Relaxed point defects in BaV8O21 (P-1)

Each is one defect in a periodic cell, named by the atoms that it adds and removes. Nearby atoms may have rearranged, and its site needn't be the most stable one. Unless it was free, the lattice is the bulk crystal's, which may come from another functional.

Zr in place of one V atom (Ba4O84V31Zr, charge -1), loosely relaxed in r2SCAN:
120
Lattice="5.3389 -7.5495 -0.0424 8.8772 7.5301 0.0561 0.0222 0.1546 14.8624" pbc="T T T"
O 10.656 -0.031 0.013
O 3.55 -2.933 0.41
O 7.105 -2.955 0.495
O 10.664 -2.952 0.522
O 8.871 4.607 0.499
O 6.98 -5.762 0.674
O 5.431 1.757 0.725
O 8.894 1.788 0.723
O 12.406 1.788 0.71
V 5.312 -2.84 1.016
V 5.272 -6.195 1.06
V 8.878 -2.813 1.108
V 7.139 1.341 1.127
V 10.646 1.352 1.114
V 7.099 4.695 1.097
V 10.656 4.722 1.059
Zr 3.522 1.296 1.367
O 1.814 -1.574 2.013
O 5.282 -4.272 2.066
O 5.288 -1.613 2.063
O 8.873 -1.591 2.126
O 7.147 3.246 2.132
O 10.66 3.267 2.105
O 8.901 -4.235 2.177
O 7.113 5.886 2.182
O 5.28 -6.851 2.548
O 7.117 0.68 2.61
O 10.695 0.696 2.598
O 3.616 0.79 3.165
O 12.471 2.388 3.843
O 7.114 -4.97 3.874
O 5.458 2.499 3.914
O 8.959 2.516 3.895
V 5.47 -4.617 3.987
V 10.824 2.925 4.011
V 3.745 2.783 4.115
V 7.301 2.938 4.052
O 5.375 -3.132 4.641
Ba 5.391 -0.382 4.628
Ba 12.441 -0.347 4.622
O 7.269 4.432 4.682
O 10.876 4.383 4.67
O 9.017 -3.327 4.802
O 5.281 -5.743 5.555
O 7.111 1.811 5.616
O 10.712 1.786 5.603
O 3.639 1.698 5.698
O 10.797 -1.351 6.623
O 3.708 -1.335 6.617
O 7.076 -1.301 6.641
O 8.806 6.254 6.648
O 7.122 -4.291 6.952
O 8.892 3.28 6.978
V 5.356 -4.929 7.092
O 3.578 -4.319 7.054
V 10.659 2.638 7.11
O 5.356 3.205 7.136
V 3.553 2.633 7.156
V 7.135 2.617 7.155
O 8.905 -3.046 7.814
V 3.6 -2.455 7.77
V 7.129 -2.456 7.765
V 10.702 -2.472 7.785
O 10.673 4.516 7.817
V 8.894 5.103 7.778
O 5.364 -3.098 7.908
O 7.137 4.45 7.952
O 5.423 -6.085 8.218
O 3.456 1.546 8.347
O 7.227 1.459 8.279
O 10.554 1.51 8.263
O 3.539 -1.584 9.277
O 7.168 -1.629 9.3
O 10.645 -1.618 9.294
O 8.929 5.927 9.315
O 3.37 -4.19 10.099
O 7.058 -4.251 10.183
Ba 8.906 0.495 10.246
O 5.144 3.316 10.227
O 8.797 3.298 10.201
Ba 1.782 0.515 10.256
V 3.394 -2.754 10.812
V 6.971 -2.772 10.845
V 10.515 -2.784 10.862
V 8.724 4.781 10.853
O 5.31 -2.421 10.972
O 1.723 -2.285 10.985
O 8.86 -2.277 11.021
O 7.063 5.155 11.011
O 3.533 -0.607 12.158
O 7.158 -0.582 12.244
O 10.633 -0.58 12.265
O 8.897 6.971 12.28
O 7.129 -5.773 12.682
O 3.557 -3.149 12.683
O 7.17 -3.134 12.745
O 12.455 1.725 12.717
O 5.36 1.762 12.75
O 8.877 1.779 12.698
O 5.338 4.418 12.801
O 8.878 4.422 12.756
V 3.572 -4.606 13.709
V 3.584 -1.263 13.658
V 7.134 -1.252 13.726
V 10.678 -1.267 13.736
V 7.138 -4.593 13.776
V 5.348 2.933 13.826
V 8.898 2.97 13.784
V 8.896 6.295 13.759
O 1.767 -1.667 14.053
O 5.387 -1.691 14.057
O 8.921 -1.679 14.142
O 7.105 5.875 14.159
O 5.336 -4.453 14.286
O 10.664 3.051 14.339
O 3.566 3.029 14.408
O 7.146 3.091 14.371
O 3.584 0.016 14.762
O 7.179 0.11 14.856
O 14.177 0.107 14.855

Zr in place of one V atom (Ba4O84V31Zr, charge +1), loosely relaxed in r2SCAN:
120
Lattice="5.3389 -7.5495 -0.0424 8.8772 7.5301 0.0561 0.0222 0.1546 14.8624" pbc="T T T"
O 3.581 -0.117 0.012
O 10.672 -0.005 0.037
O 7.17 -0.033 0.084
O 3.561 -2.89 0.456
O 7.109 -2.903 0.515
O 10.657 -2.912 0.537
O 8.884 4.667 0.538
O 6.983 -5.75 0.677
O 5.461 1.809 0.67
O 8.909 1.842 0.728
O 12.41 1.841 0.728
V 5.258 -6.188 1.057
V 5.322 -2.807 1.057
V 8.888 -2.716 1.123
V 7.173 1.378 1.117
V 10.656 1.377 1.112
V 7.099 4.744 1.098
V 10.67 4.799 1.09
Zr 3.567 1.457 1.239
O 1.864 -1.492 2.043
O 5.315 -4.266 2.077
O 5.295 -1.609 2.144
O 8.877 -1.495 2.141
O 7.117 3.267 2.087
O 10.674 3.333 2.138
O 8.826 -4.141 2.194
O 7.097 5.908 2.209
O 5.24 -6.838 2.552
O 10.679 0.766 2.62
O 7.148 0.853 2.688
O 4.429 1.166 3.151
O 7.1 -5.222 3.747
O 5.156 2.337 3.719
O 12.492 2.393 3.834
O 8.948 2.657 3.918
V 7.274 2.772 3.941
V 5.381 -4.733 3.975
V 10.822 2.969 3.995
V 3.4 2.903 4.164
O 5.423 -3.266 4.648
Ba 12.353 -0.432 4.623
O 6.919 4.225 4.588
O 10.907 4.401 4.692
O 8.738 -3.193 4.79
Ba 5.601 -0.569 4.753
O 5.303 -5.813 5.539
O 7.029 1.712 5.509
O 10.712 1.78 5.527
O 3.582 1.769 5.649
O 3.726 -1.387 6.589
O 10.729 -1.434 6.612
O 8.774 6.194 6.594
O 7.181 -1.393 6.691
O 8.874 3.245 6.881
O 3.581 -4.363 7.019
O 7.125 -4.364 7.006
V 5.351 -4.976 7.089
V 7.129 2.58 7.052
V 10.651 2.615 7.057
O 5.345 3.158 7.08
V 3.561 2.58 7.201
V 8.879 5.064 7.741
V 3.595 -2.502 7.75
V 7.146 -2.533 7.831
V 10.705 -2.532 7.797
O 10.66 4.468 7.782
O 8.914 -3.151 7.912
O 5.364 -3.146 7.904
O 7.131 4.389 7.918
O 5.388 -6.127 8.214
O 7.235 1.436 8.179
O 10.526 1.476 8.191
O 3.509 1.423 8.32
O 3.542 -1.63 9.251
O 7.162 -1.642 9.324
O 10.659 -1.637 9.283
O 8.921 5.898 9.273
O 3.347 -4.216 10.132
O 7.058 -4.242 10.178
Ba 8.905 0.513 10.235
O 5.145 3.323 10.222
O 8.802 3.302 10.196
Ba 1.776 0.517 10.252
V 3.393 -2.766 10.807
V 8.729 4.791 10.83
V 6.968 -2.772 10.859
V 10.517 -2.774 10.85
O 5.306 -2.419 10.992
O 1.733 -2.254 10.98
O 8.861 -2.267 11.031
O 7.071 5.155 11.021
O 3.537 -0.502 12.231
O 7.155 -0.531 12.286
O 10.64 -0.536 12.273
O 8.899 7.008 12.283
O 7.095 -5.726 12.687
O 3.556 -3.074 12.708
O 5.395 1.804 12.715
O 8.923 1.811 12.697
O 12.451 1.791 12.737
O 7.184 -3.091 12.77
O 5.326 4.458 12.813
O 8.903 4.463 12.761
V 3.568 -4.541 13.725
V 3.584 -1.216 13.69
V 7.132 -1.235 13.744
V 10.685 -1.238 13.73
V 8.897 6.314 13.748
V 7.109 -4.558 13.787
V 5.389 2.963 13.799
V 8.927 3.004 13.775
O 1.777 -1.607 14.084
O 5.39 -1.638 14.097
O 8.922 -1.626 14.157
O 7.108 5.901 14.158
O 5.338 -4.403 14.307
O 3.572 3.001 14.446
O 7.17 3.115 14.358
O 10.674 3.107 14.371
O 14.161 0.137 14.856

Zr in place of one V atom (Ba4O84V31Zr, charge +3), loosely relaxed in r2SCAN:
120
Lattice="5.3389 -7.5495 -0.0424 8.8772 7.5301 0.0561 0.0222 0.1546 14.8624" pbc="T T T"
O 7.078 -0.004 0.017
O 10.682 0.004 0.035
O 3.568 -0.143 0.055
O 8.891 7.501 0.085
O 3.574 -2.995 0.535
O 7.135 -2.933 0.487
O 10.651 -2.891 0.511
O 7.114 -5.782 0.645
O 8.871 4.569 0.6
O 5.336 1.771 0.67
O 8.867 1.761 0.794
O 12.459 1.751 0.778
V 3.557 1.279 0.94
V 8.891 -2.608 0.955
V 5.353 -6.205 1.107
V 5.337 -2.892 1.054
V 7.095 4.684 1.132
V 10.66 4.698 1.144
V 7.093 1.381 1.157
V 10.664 1.361 1.194
O 8.922 -4.187 1.977
O 5.445 -4.356 2.105
O 5.338 -1.697 2.126
O 8.863 -1.484 2.074
O 1.798 -1.659 2.155
O 6.981 3.209 2.172
O 10.672 3.199 2.161
O 7.109 5.858 2.224
O 3.597 0.833 2.549
O 5.328 -6.873 2.588
O 7.062 0.727 2.649
O 10.72 0.684 2.664
V 3.57 2.691 3.575
O 3.675 -5.097 3.835
O 7.213 -5.396 3.899
O 8.908 2.604 3.928
V 5.483 -4.787 4.028
O 5.185 2.186 4.02
V 7.236 2.828 4.075
V 10.831 2.913 4.058
Ba 5.452 -0.559 4.537
O 8.828 -3.505 4.623
O 5.615 -3.292 4.615
Ba 12.51 -0.422 4.646
O 7.034 4.312 4.696
O 10.866 4.36 4.723
O 5.344 -5.779 5.629
O 3.472 1.162 5.638
O 7.045 1.769 5.633
O 10.707 1.77 5.565
Zr 8.921 -4.307 6.457
O 3.725 -1.496 6.555
O 6.804 -1.267 6.747
O 10.998 -1.24 6.74
O 8.871 6.261 6.7
O 8.897 3.297 6.93
O 3.573 -4.363 7.048
O 3.525 1.125 6.953
O 7.058 -4.268 7.141
V 10.643 2.622 7.102
V 5.312 -4.944 7.195
V 7.179 2.657 7.162
O 5.434 3.317 7.178
O 8.908 -2.687 7.7
V 3.575 -2.494 7.807
V 8.936 5.122 7.838
V 7.029 -2.372 7.896
V 10.814 -2.348 7.895
O 10.672 4.453 7.88
O 5.3 -3.139 8.071
O 7.204 4.48 8.056
O 10.519 1.49 8.234
O 5.362 -6.1 8.315
O 7.257 1.53 8.306
O 3.495 -1.531 9.279
O 7.086 -1.507 9.386
O 10.73 -1.485 9.387
O 8.984 5.952 9.379
O 3.324 -4.137 10.091
O 5.074 3.456 10.141
O 7.144 -4.143 10.156
O 8.869 3.341 10.239
Ba 1.711 0.544 10.298
Ba 8.913 0.585 10.295
V 3.403 -2.704 10.795
V 6.978 -2.701 10.887
V 10.513 -2.695 10.874
V 8.76 4.813 10.903
O 5.291 -2.428 11.021
O 1.752 -2.217 11.081
O 8.858 -2.163 11.057
O 7.09 5.138 11.074
O 3.541 -0.548 12.266
O 7.064 -0.513 12.253
O 10.726 -0.494 12.27
O 8.908 6.998 12.337
O 7.067 -5.724 12.649
O 5.439 1.826 12.677
O 3.556 -3.101 12.76
O 7.166 -3.067 12.778
O 8.879 1.793 12.779
O 12.486 1.761 12.775
O 5.329 4.491 12.82
O 8.92 4.451 12.841
V 3.571 -1.388 13.642
V 7.091 -1.185 13.721
V 10.733 -1.188 13.727
V 3.586 -4.609 13.799
V 7.13 -4.565 13.761
V 5.38 2.966 13.779
V 8.905 6.296 13.793
V 8.913 2.981 13.858
O 5.345 -1.665 14.128
O 8.912 -1.548 14.104
O 1.812 -1.648 14.162
O 7.138 5.906 14.201
O 3.576 2.967 14.344
O 5.365 -4.441 14.355
O 10.684 3.048 14.421
O 7.135 3.11 14.429

Zr in place of one V atom (Ba4O84V31Zr, atomic moments summing to 0.8 μB), loosely relaxed in r2SCAN:
120
Lattice="5.3389 -7.5495 -0.0424 8.8772 7.5301 0.0561 0.0222 0.1546 14.8624" pbc="T T T"
O 7.155 -0.04 0.034
O 10.664 -0.024 0.031
O 3.556 -2.919 0.43
O 7.104 -2.932 0.495
O 10.659 -2.939 0.532
O 8.877 4.628 0.518
O 6.986 -5.764 0.665
O 5.439 1.783 0.702
O 8.898 1.805 0.732
O 12.411 1.807 0.72
V 5.319 -2.83 1.033
V 5.268 -6.2 1.056
V 8.877 -2.778 1.119
V 7.152 1.354 1.126
V 10.652 1.359 1.115
V 7.097 4.714 1.097
V 10.663 4.752 1.073
Zr 3.543 1.373 1.278
O 1.847 -1.538 2.024
O 5.307 -4.276 2.074
O 5.299 -1.624 2.103
O 8.869 -1.55 2.131
O 7.133 3.248 2.115
O 10.669 3.293 2.118
O 8.84 -4.197 2.182
O 7.107 5.889 2.197
O 5.274 -6.851 2.548
O 10.699 0.727 2.613
O 7.109 0.759 2.65
O 3.884 0.883 3.172
O 7.116 -5.093 3.835
O 12.497 2.397 3.84
O 5.326 2.468 3.848
O 8.961 2.557 3.896
V 5.446 -4.661 3.981
V 7.296 2.854 4.001
V 10.84 2.934 4.003
V 3.591 2.811 4.15
O 5.42 -3.183 4.639
Ba 12.416 -0.383 4.623
O 7.145 4.335 4.648
Ba 5.496 -0.454 4.714
O 10.89 4.384 4.674
O 8.994 -3.298 4.827
O 5.285 -5.766 5.551
O 7.068 1.762 5.562
O 10.718 1.781 5.568
O 3.597 1.703 5.702
O 3.707 -1.363 6.607
O 10.777 -1.383 6.62
O 8.794 6.225 6.624
O 7.12 -1.335 6.661
O 8.883 3.259 6.932
O 3.577 -4.339 7.041
O 7.122 -4.315 6.972
V 5.354 -4.947 7.094
V 7.13 2.598 7.104
V 10.655 2.624 7.087
O 5.35 3.183 7.109
V 3.554 2.612 7.183
V 3.592 -2.478 7.767
V 7.131 -2.483 7.792
V 10.701 -2.498 7.787
O 10.662 4.488 7.806
V 8.885 5.081 7.76
O 5.36 -3.117 7.909
O 8.905 -3.082 7.853
O 7.132 4.418 7.937
O 5.412 -6.101 8.218
O 7.228 1.448 8.23
O 10.54 1.493 8.232
O 3.475 1.516 8.363
O 3.534 -1.601 9.268
O 7.163 -1.632 9.311
O 10.654 -1.628 9.288
O 8.924 5.909 9.296
O 3.367 -4.198 10.097
O 7.057 -4.246 10.181
Ba 8.903 0.5 10.242
O 5.146 3.319 10.22
O 8.794 3.294 10.197
Ba 1.772 0.512 10.255
V 3.394 -2.762 10.807
V 6.969 -2.77 10.849
V 8.726 4.779 10.842
V 10.517 -2.781 10.853
O 5.307 -2.421 10.981
O 1.725 -2.283 10.983
O 8.862 -2.274 11.024
O 7.067 5.153 11.018
O 3.534 -0.577 12.179
O 7.156 -0.563 12.263
O 10.637 -0.557 12.273
O 8.901 6.981 12.281
O 7.121 -5.753 12.677
O 3.555 -3.125 12.692
O 12.452 1.745 12.725
O 5.378 1.784 12.737
O 8.893 1.79 12.703
O 7.175 -3.115 12.753
O 5.334 4.439 12.807
O 8.888 4.437 12.76
V 3.572 -4.586 13.715
V 10.68 -1.257 13.734
V 3.586 -1.25 13.664
V 7.134 -1.245 13.735
V 7.126 -4.578 13.774
V 5.367 2.951 13.815
V 8.911 2.983 13.784
V 8.899 6.295 13.752
O 5.386 -1.671 14.072
O 8.921 -1.654 14.148
O 1.773 -1.649 14.065
O 7.107 5.884 14.163
O 5.338 -4.439 14.292
O 3.569 3.021 14.42
O 7.157 3.104 14.37
O 10.669 3.069 14.356
O 3.587 0.027 14.795
O 14.173 0.113 14.858

Zr in place of one V atom (Ba4O84V31Zr, charge +2, atomic moments summing to 0.8 μB), loosely relaxed in r2SCAN:
120
Lattice="5.3389 -7.5495 -0.0424 8.8772 7.5301 0.0561 0.0222 0.1546 14.8624" pbc="T T T"
O 3.568 -0.127 0.047
O 0.017 -0.018 0.015
O 7.078 0.003 0.012
O 10.679 0.007 0.03
O 3.571 -2.979 0.516
O 7.134 -2.918 0.476
O 10.654 -2.876 0.497
O 8.874 4.585 0.579
O 7.117 -5.765 0.651
O 5.338 1.784 0.68
O 8.869 1.769 0.786
O 12.455 1.759 0.764
V 3.558 1.284 0.944
V 8.891 -2.614 0.961
V 5.35 -6.189 1.094
V 5.335 -2.885 1.059
V 7.098 4.69 1.131
V 10.662 4.7 1.14
V 7.094 1.393 1.153
V 10.662 1.369 1.184
O 8.94 -4.165 1.992
O 5.423 -4.335 2.092
O 1.802 -1.652 2.149
O 5.337 -1.684 2.13
O 8.865 -1.481 2.073
O 7.006 3.227 2.16
O 10.673 3.211 2.158
O 7.113 5.869 2.221
O 5.324 -6.862 2.572
O 7.067 0.738 2.645
O 3.592 0.84 2.555
O 10.722 0.695 2.659
V 3.614 2.686 3.587
O 3.682 -5.1 3.835
O 7.207 -5.365 3.873
O 8.909 2.609 3.932
V 5.533 -4.782 4.025
O 5.215 2.198 3.985
V 7.238 2.831 4.077
V 10.856 2.909 4.055
Ba 5.423 -0.534 4.549
O 5.645 -3.28 4.606
Ba 12.513 -0.404 4.65
O 8.843 -3.56 4.684
O 7.034 4.32 4.691
O 10.884 4.356 4.725
O 5.336 -5.772 5.639
O 7.058 1.774 5.648
O 10.708 1.766 5.572
O 3.426 1.074 5.778
Zr 8.911 -4.401 6.51
O 3.731 -1.517 6.548
O 6.809 -1.27 6.733
O 10.974 -1.245 6.72
O 8.866 6.267 6.692
O 8.899 3.308 6.932
O 3.564 -4.363 7.064
O 3.496 1.067 7.122
V 10.638 2.623 7.1
V 5.305 -4.951 7.198
O 7.044 -4.266 7.156
V 7.181 2.657 7.167
O 5.433 3.31 7.191
O 8.902 -2.713 7.708
V 3.575 -2.501 7.81
V 8.932 5.128 7.832
V 7.029 -2.377 7.886
V 10.796 -2.353 7.878
O 10.669 4.46 7.88
O 7.2 4.486 8.042
O 5.299 -3.14 8.073
O 10.508 1.492 8.236
O 5.355 -6.111 8.317
O 7.263 1.533 8.316
O 3.498 -1.531 9.28
O 7.09 -1.513 9.38
O 10.719 -1.489 9.371
O 8.98 5.958 9.372
O 3.319 -4.138 10.087
O 5.074 3.45 10.141
O 7.139 -4.153 10.16
O 8.866 3.339 10.239
Ba 1.723 0.541 10.277
Ba 8.909 0.578 10.289
V 3.397 -2.706 10.796
V 6.976 -2.705 10.881
V 10.511 -2.695 10.868
V 8.755 4.814 10.898
O 5.292 -2.431 11.012
O 1.751 -2.217 11.073
O 8.858 -2.171 11.052
O 7.088 5.137 11.061
O 3.54 -0.555 12.262
O 7.074 -0.521 12.252
O 10.713 -0.505 12.267
O 8.909 6.992 12.328
O 7.076 -5.73 12.65
O 5.432 1.821 12.683
O 3.557 -3.107 12.751
O 7.164 -3.077 12.769
O 8.88 1.794 12.765
O 12.481 1.76 12.763
O 8.92 4.444 12.828
O 5.328 4.481 12.811
V 3.57 -1.383 13.647
V 7.092 -1.18 13.73
V 10.729 -1.188 13.733
V 3.584 -4.606 13.786
V 7.13 -4.563 13.758
V 5.38 2.97 13.779
V 8.911 2.983 13.845
V 8.903 6.302 13.795
O 5.341 -1.662 14.12
O 8.911 -1.557 14.099
O 1.812 -1.645 14.153
O 7.139 5.905 14.192
O 5.365 -4.443 14.349
O 3.576 2.975 14.355
O 10.682 3.045 14.415
O 7.136 3.109 14.422
